Relaxed structures from a DFT study of these cases:
- Ag (Fm-3m)
- pseudomorphic Ag on monolayer WSe2

They can include metastable forms and reference structures, such as a clean host or a free molecule. Learned potentials proposed many of the starting structures, and made any amorphous part.

A clean slab (2 Se and 1 W atoms), relaxed in r2SCAN+rVV10:
3
Lattice="3.2994 0 0 1.6497 2.8574 0 0 0 25.3" pbc="T T F"
Se 1.65 0.953 2
W 0 0 3.665
Se 1.65 0.953 5.329

Whole layers (1 Ag, 2 Se and 1 W atoms), relaxed in r2SCAN+rVV10:
4
Lattice="3.2994 0 0 1.6497 2.8574 0 0 0 25.3" pbc="T T F"
Se 1.65 0.952 1.731
W 0 0 3.396
Se 1.65 0.952 5.072
Ag 3.299 1.906 7.866

Whole layers (1 Ag, 2 Se and 1 W atoms), relaxed in r2SCAN+rVV10:
4
Lattice="3.2994 0 0 1.6497 2.8574 0 0 0 25.3" pbc="T T F"
Se 1.445 1.308 1.774
W 3.095 0.356 3.44
Se 1.445 1.308 5.11
Ag 1.439 1.313 7.979

A clean slab (2 Se and 1 W atoms), relaxed in PBEsol:
3
Lattice="3.2707 0 0 1.6354 2.8325 0 0 0 25.0799" pbc="T T F"
Se 1.635 0.944 1.96
W 0 0 3.633
Se 1.635 0.944 5.305

Whole layers (1 Ag, 2 Se and 1 W atoms), relaxed in PBEsol:
4
Lattice="3.2707 0 0 1.6354 2.8325 0 0 0 25.0799" pbc="T T F"
Se 1.635 1.414 1.689
W 3.271 0.47 3.363
Se 1.635 1.414 5.042
Ag 1.635 1.424 7.834

A clean slab (2 Se and 1 W atoms), relaxed in rev-vdW-DF2:
3
Lattice="3.3045 0 0 1.6523 2.8618 0 0 0 25.3392" pbc="T T F"
Se 1.652 0.954 1.99
W 0 0 3.67
Se 1.652 0.954 5.351

Whole layers (1 Ag, 2 Se and 1 W atoms), relaxed in rev-vdW-DF2:
4
Lattice="3.3045 0 0 1.6523 2.8618 0 0 0 25.3392" pbc="T T F"
Se 1.652 1.433 1.691
W 3.305 0.479 3.374
Se 1.652 1.433 5.06
Ag 1.652 1.426 7.981

Whole layers (2 Ag, 2 Se and 1 W atoms), relaxed in r2SCAN+rVV10:
5
Lattice="3.2994 0 0 1.6497 2.8574 0 0 0 25.3" pbc="T T F"
Se 1.65 1.431 1.797
W 3.299 0.478 3.464
Se 1.65 1.431 5.136
Ag 1.65 1.42 7.836
Ag 3.299 2.373 9.829

Whole layers (2 Ag, 2 Se and 1 W atoms), relaxed in r2SCAN+rVV10:
5
Lattice="3.2994 0 0 1.6497 2.8574 0 0 0 25.3" pbc="T T F"
Se 1.65 0.951 1.795
W 1.65 2.856 3.459
Se 1.65 0.951 5.144
Ag 3.299 1.907 7.798
Ag 3.299 0.002 9.812

Whole layers (2 Ag, 2 Se and 1 W atoms), relaxed in r2SCAN+rVV10:
5
Lattice="3.2994 0 0 1.6497 2.8574 0 0 0 25.3" pbc="T T F"
Se 1.65 0.952 1.802
W 1.65 2.856 3.466
Se 1.65 0.952 5.151
Ag 3.299 1.907 7.791
Ag 1.65 0.954 9.799

Whole layers (2 Ag, 2 Se and 1 W atoms), relaxed in r2SCAN+rVV10:
5
Lattice="3.2994 0 0 1.6497 2.8574 0 0 0 25.3" pbc="T T F"
Se 2.145 1.238 1.826
W 0.495 0.285 3.492
Se 2.145 1.238 5.164
Ag 2.144 1.24 7.866
Ag 0.494 0.287 9.861

Whole layers (2 Ag, 2 Se and 1 W atoms), relaxed in PBEsol:
5
Lattice="3.2707 0 0 1.6354 2.8325 0 0 0 25.0799" pbc="T T F"
Se 1.635 1.418 1.771
W 3.271 0.474 3.446
Se 1.635 1.417 5.126
Ag 1.635 1.409 7.766
Ag 3.271 2.353 9.755

Whole layers (2 Ag, 2 Se and 1 W atoms), relaxed in rev-vdW-DF2:
5
Lattice="3.3045 0 0 1.6523 2.8618 0 0 0 25.3392" pbc="T T F"
Se 1.652 1.435 1.762
W 3.304 0.481 3.445
Se 1.652 1.435 5.133
Ag 1.653 1.42 7.877
Ag 3.305 2.373 9.916

Whole layers (3 Ag, 2 Se and 1 W atoms), relaxed in r2SCAN+rVV10:
6
Lattice="3.2994 0 0 1.6497 2.8574 0 0 0 25.3" pbc="T T F"
Se 1.65 0.95 1.847
W 1.65 2.855 3.511
Se 1.65 0.95 5.195
Ag 3.299 1.908 7.761
Ag 1.65 0.956 9.781
Ag 3.299 1.908 11.794

Whole layers (3 Ag, 2 Se and 1 W atoms), relaxed in r2SCAN+rVV10:
6
Lattice="3.2994 0 0 1.6497 2.8574 0 0 0 25.3" pbc="T T F"
Se 2.34 1.349 1.828
W 0.69 0.396 3.493
Se 2.34 1.349 5.162
Ag 2.335 1.351 7.851
Ag 0.685 0.398 9.87
Ag 3.984 2.303 11.883

Whole layers (3 Ag, 2 Se and 1 W atoms), relaxed in r2SCAN+rVV10:
6
Lattice="3.2994 0 0 1.6497 2.8574 0 0 0 25.3" pbc="T T F"
Se 1.65 0.001 1.794
W 1.65 1.906 3.459
Se 1.65 0.001 5.129
Ag 1.65 0 7.817
Ag 3.299 0.953 9.841
Ag 1.65 0 11.861

Whole layers (3 Ag, 2 Se and 1 W atoms), relaxed in r2SCAN+rVV10:
6
Lattice="3.2994 0 0 1.6497 2.8574 0 0 0 25.3" pbc="T T F"
Se 1.788 0.078 1.83
W 1.788 1.983 3.496
Se 1.788 0.078 5.165
Ag 1.786 0.083 7.854
Ag 3.436 1.035 9.872
Ag 1.786 1.987 11.885

Whole layers (3 Ag, 2 Se and 1 W atoms), relaxed in PBEsol:
6
Lattice="3.2707 0 0 1.6354 2.8325 0 0 0 25.0799" pbc="T T F"
Se 3.269 2.832 1.76
W 1.634 1.888 3.434
Se 3.269 2.832 5.111
Ag 1.637 0.001 7.751
Ag 1.637 1.89 9.772
Ag 3.272 0.945 11.78

Whole layers (3 Ag, 2 Se and 1 W atoms), relaxed in rev-vdW-DF2:
6
Lattice="3.3045 0 0 1.6523 2.8618 0 0 0 25.3392" pbc="T T F"
Se 3.305 2.86 1.758
W 1.652 1.907 3.44
Se 3.305 2.861 5.125
Ag 1.652 0.002 7.841
Ag 1.652 1.91 9.891
Ag 3.305 0.956 11.936
